Relaxed structures from a DFT study of these cases:
- MoO2Cl2 adsorbed on a full inhibitor layer of dichlorodimethylsilane (bound by SiMe2Cl2 + H* → SiC2H6Cl* + HCl; 3.6 per nm²) on amorphous Al2O3 with 7.2 OH per nm²
- the reaction O-[C2H6ClSi]* + MoO2Cl2 → O-MoO2Cl* + [C2H6ClSi]Cl at a full inhibitor layer of dichlorodimethylsilane (bound by SiMe2Cl2 + H* → SiC2H6Cl* + HCl; 3.6 per nm²) on amorphous Al2O3 with 7.2 OH per nm²
- the reaction O-H* + MoO2Cl2 → O-MoO2Cl* + HCl at a full inhibitor layer of dichlorodimethylsilane (bound by SiMe2Cl2 + H* → SiC2H6Cl* + HCl; 3.6 per nm²) on amorphous Al2O3 with 7.2 OH per nm²
- MoO2Cl2 adsorbed on a full inhibitor layer of dichlorodimethylsilane (bound by SiMe2Cl2 + H* → SiC2H6Cl* + HCl; 3.6 per nm²), less one molecule per cell, on amorphous Al2O3 with 7.2 OH per nm²
- the reaction O-[C2H6ClSi]* + MoO2Cl2 → O-MoOCl2(O[C2H6ClSi])* at a full inhibitor layer of dichlorodimethylsilane (bound by SiMe2Cl2 + H* → SiC2H6Cl* + HCl; 3.6 per nm²), less one molecule per cell, on amorphous Al2O3 with 7.2 OH per nm²
- the reaction O-H* + MoO2Cl2 → O-MoO2Cl* + HCl at a full inhibitor layer of dichlorodimethylsilane (bound by SiMe2Cl2 + H* → SiC2H6Cl* + HCl; 3.6 per nm²), less one molecule per cell, on amorphous Al2O3 with 7.2 OH per nm²

They can include metastable forms and reference structures, such as a clean host or a free molecule. Learned potentials proposed many of the starting structures, and made any amorphous part.

A slab (Al36C6Cl5H29MoO63Si3), relaxed in r2SCAN+rVV10 with the first 52 atoms held:
143
Lattice="10.3634 0 0 -0.0736 10.699 0 0 0 30" pbc="T T F"
H 0.559 4.656 6
H 9.607 0.713 6.199
H 5.632 10.403 6.731
O 0.467 5.129 6.829
O 9.748 10.666 6.761
H 9.216 6.821 7.071
O 5.081 10.394 7.52
H 5.85 3.325 7.611
H 1.074 0.032 7.696
O 8.667 6.339 7.703
O 9.895 2.857 7.856
O 7.309 9.059 7.923
O 7.394 1.112 8.008
O 5.21 2.731 8.013
O 2.407 3.369 8.13
Al 9.449 4.684 8.081
Al 1.776 5.05 8.104
O 2.843 6.349 8.106
Al 8.641 10.293 8.097
O 1.708 0.529 8.281
Al 1.059 2.227 8.485
Al 5.694 1.061 8.626
O 7.882 4.029 8.639
O 9.609 8.793 8.656
Al 8.473 2.212 8.85
Al 5.698 9.097 8.78
Al 8.071 7.672 8.858
O 3.776 9.044 9.201
Al 3.864 3.176 9.336
O 0.419 4.942 9.326
O 9.387 0.712 9.424
Al 3.141 7.388 9.432
O 4.031 1.361 9.509
O 6.329 7.542 9.528
Al 2.936 10.63 9.5
O 5.972 10.427 9.972
Al 6.879 4.149 10.114
O 0.801 2.328 10.245
O 5.134 4.168 10.174
Al 10.305 8.272 10.16
O 1.593 7.613 10.329
O 9.011 7.104 10.36
O 7.605 2.534 10.503
O 2.728 4.054 10.619
Al 0.226 0.58 10.739
O 4.096 6.629 10.674
Al 0.954 4.024 10.781
O 1.936 10.629 10.955
O 7.274 5.504 11.122
Al 5.875 6.843 11.183
O 9.971 9.604 11.252
Al 4.009 4.947 11.604
Al 5.871 10.118 11.64
Al 8.888 5.93 11.701
O 10.069 4.559 11.953
Al 8.001 1.803 12.089
Al 2.001 7.29 12.085
O 9.727 1.304 12.213
O 6.37 8.455 12.192
O 4.381 10.548 12.513
O 6.88 0.532 12.581
O 2.474 5.655 12.56
O 5.241 5.961 12.605
O 0.3 7.458 12.689
Al 2.546 10.399 12.694
O 4.471 3.6 12.824
Al 10.1 9.153 12.902
O 2.756 8.538 13.083
O 7.582 3.087 13.183
O 2.291 1.448 13.303
O 8.639 5.955 13.5
O 0.893 10.239 13.54
Al 0.378 1.223 13.731
Al 3.498 2.543 13.824
Al 5.998 3.341 13.813
Al 9.727 4.38 13.817
Al 7.091 8.543 13.865
O 8.837 8.634 13.972
Al 5.364 0.226 14.052
Al 2.267 5.413 14.294
Al 5.154 6.158 14.303
O 0.189 2.889 14.364
O 5.054 1.904 14.505
O 0.569 5.536 14.549
Al 9.975 7.071 14.461
O 2.596 3.738 14.825
O 6.508 7.166 14.764
O 6.639 10.009 14.807
H 1.664 3.36 14.923
O 6.037 4.734 14.921
O 3.519 6.556 14.851
O 3.903 9.951 14.935
O 9.42 0.835 14.98
Al 2.868 8.332 14.966
Al 7.648 5.649 15.093
O 1.025 8.044 15.228
O 8.64 4.185 15.298
Al 9.181 2.537 15.679
Al 8.011 10.683 15.758
O 8.851 6.782 15.922
H 3.9 10.186 15.879
H 0.947 8.081 16.193
O 7.638 1.661 16.334
H 8.54 7.61 16.328
O 3.041 8.362 16.749
Cl 2.349 1.145 16.854
O 8.386 9.495 16.957
H 7.186 1.941 17.136
H 6.056 7.062 17.074
O 10.113 2.819 17.191
H 4.815 3.215 17.245
H 4.746 5.882 17.309
O 0.373 5.599 17.712
C 5.25 6.753 17.739
Si 4.034 8.137 17.98
H 0.908 9.784 18.034
Cl 5.174 9.933 18.092
C 4.663 2.844 18.261
H 0.513 8.075 18.334
H 5.354 2.02 18.449
Mo 0.109 4.093 18.39
Si 2.931 2.269 18.532
O 1.914 3.55 18.53
Si 8.854 9.435 18.515
Cl 8.093 4.377 18.609
C 0.3 9.106 18.634
H 5.696 6.446 18.686
H 4.909 3.647 18.959
H 8.028 7.19 19.065
Cl 8.589 0.613 19.376
C 7.945 8.181 19.519
C 3.245 7.957 19.644
H 6.893 8.427 19.645
H 2.557 7.107 19.65
H 0.61 9.198 19.676
C 2.657 1.255 20.044
H 2.695 8.842 19.954
H 3.336 0.403 20.07
H 1.626 0.898 20.088
H 4.026 7.763 20.383
H 8.406 8.124 20.509
Cl 0.089 4.122 20.713
H 2.836 1.871 20.93
